Relaxed structures: Pm-3m TiIr3(100) on Pm-3m SrTiO3(100)

1 cell of TiIr3(100) on 1 of SrTiO3(100), with [001] along [010]; the film is strained by +1.6% and +1.6% in the plane and −1.3% along its normal. The learned potential PET-MAD placed the film on the substrate, for up to three pairs of terminations. DFT then relaxed up to 6 Å on each side of the interface, with the rest of the substrate held and the rest of the film rigid, and the same atoms of each slab alone.

The interface (9 Ir, 15 O, 5 Sr and 8 Ti atoms), relaxed in r2SCAN+rVV10:
37
Lattice="3.902 0 0 0 3.902 0 0 0 43.2" pbc="T T F"
O 1.948 1.948 7.144
Sr 0.004 0.002 7.353
Ti 1.952 1.952 9.044
O 3.901 1.949 9.09
O 1.95 3.9 9.089
Sr 0.002 0.001 11.098
O 1.95 1.949 11.056
O 1.951 0 12.991
O 0 1.951 12.991
Ti 1.951 1.951 12.991
Sr 0 0 14.942
O 1.951 1.951 14.942
O 1.951 0 16.892
O 0 1.951 16.892
Ti 1.951 1.951 16.892
Sr 0 0 18.843
O 1.951 1.951 18.843
O 1.952 0 20.803
O 0.001 1.951 20.789
Ti 1.95 1.952 20.791
Sr 0 0.001 22.732
O 1.952 1.951 22.739
O 0.001 1.952 24.615
Ti 1.952 1.952 24.68
O 1.953 0.001 24.779
Ir 0.002 1.952 26.679
Ti 1.953 0.001 26.805
Ir 0.002 0.001 28.535
Ir 1.953 1.952 28.557
Ti 1.953 0.001 30.485
Ir 0.002 1.952 30.483
Ir 0.002 0.001 32.33
Ir 1.953 1.952 32.331
Ti 1.956 0.004 34.248
Ir 0.001 1.95 34.257
Ir 1.953 1.955 36.023
Ir 0.008 3.901 36.022

The strained slab of Pm-3m TiIr3(100) alone (9 Ir and 3 Ti atoms), relaxed in r2SCAN+rVV10:
12
Lattice="3.902 0 0 0 3.902 0 0 0 22.4" pbc="T T F"
Ir 0.005 1.954 6.577
Ti 1.955 0.006 6.677
Ir 0.004 0.004 8.387
Ir 1.955 1.955 8.387
Ir 0.004 1.955 10.317
Ti 1.956 0.005 10.363
Ir 0.004 0.004 12.186
Ir 1.955 1.956 12.187
Ti 1.958 0.008 14.105
Ir 0.003 1.953 14.113
Ir 0.01 0.002 15.878
Ir 1.955 1.959 15.879

The interface (9 Ir, 15 O, 5 Sr and 8 Ti atoms), relaxed in r2SCAN+rVV10:
37
Lattice="3.902 0 0 0 3.902 0 0 0 43.2" pbc="T T F"
O 1.948 1.948 7.138
Sr 0.004 0.002 7.346
Ti 1.952 1.952 9.038
O 3.901 1.949 9.084
O 1.95 3.9 9.083
O 1.95 1.949 11.049
Sr 0.002 0.001 11.092
O 1.951 0 12.984
O 0 1.951 12.984
Ti 1.951 1.951 12.984
Sr 0 0 14.935
O 1.951 1.951 14.935
O 1.951 0 16.886
O 0 1.951 16.886
Ti 1.951 1.951 16.886
Sr 0 0 18.837
O 1.951 1.951 18.837
O 1.952 0.001 20.784
Ti 1.947 1.949 20.785
O 0.001 1.952 20.784
O 1.951 1.952 22.73
Sr 3.9 3.901 22.707
O 1.95 0 24.596
O 3.901 1.951 24.596
Ti 1.95 1.951 24.684
Ir 1.95 0 26.679
Ir 3.901 1.952 26.679
Ir 3.901 0.001 28.43
Ti 1.95 1.952 28.517
Ir 1.95 0.001 30.413
Ir 3.901 1.951 30.413
Ti 1.947 1.953 32.216
Ir 0 0 32.282
Ir 0.002 1.951 34.187
Ir 1.955 3.9 34.188
Ti 1.953 1.954 35.944
Ir 0.006 3.899 36.047

The strained slab of Pm-3m TiIr3(100) alone (9 Ir and 3 Ti atoms), relaxed in r2SCAN+rVV10:
12
Lattice="3.902 0 0 0 3.902 0 0 0 22.4" pbc="T T F"
Ir 1.944 0.007 6.519
Ir 3.898 1.953 6.519
Ir 3.896 0.004 8.291
Ti 1.946 1.956 8.296
Ir 1.945 0.004 10.235
Ir 3.895 1.955 10.235
Ti 1.942 1.957 12.048
Ir 3.896 0.003 12.114
Ir 1.949 0.001 14.02
Ir 3.898 1.955 14.019
Ti 1.947 1.957 15.776
Ir 0 0 15.879

The interface (9 Ir, 15 O, 5 Sr and 8 Ti atoms), relaxed in r2SCAN+rVV10:
37
Lattice="3.902 0 0 0 3.902 0 0 0 43.2" pbc="T T F"
O 1.989 0.035 6.971
O 0.046 1.979 6.978
Ti 1.89 1.905 7.065
Sr 3.867 3.886 8.806
O 1.97 1.957 8.906
O 1.979 0.001 10.857
Ti 1.908 1.948 10.874
O 0.022 1.952 10.856
Sr 0 0 12.796
O 1.951 1.951 12.796
O 1.951 0 14.746
O 0 1.951 14.746
Ti 1.951 1.951 14.746
Sr 0 0 16.698
O 1.951 1.951 16.698
O 1.951 0 18.648
O 0 1.951 18.648
Ti 1.951 1.951 18.648
Sr 0 0.001 20.553
O 1.953 1.95 20.62
Ti 1.952 1.951 22.527
O 0.003 1.95 22.558
O 1.954 3.901 22.558
Sr 0.002 0 24.267
O 1.956 1.95 24.653
Ti 1.956 1.95 26.57
Ir 0.008 3.899 27.113
Ir 0.008 1.948 28.793
Ir 1.959 3.899 28.793
Ti 1.96 1.948 30.682
Ir 0.008 3.899 30.745
Ir 0.008 1.948 32.567
Ir 1.959 3.9 32.569
Ti 1.962 1.952 34.486
Ir 0.007 3.897 34.495
Ir 1.959 0.001 36.26
Ir 0.014 1.946 36.259
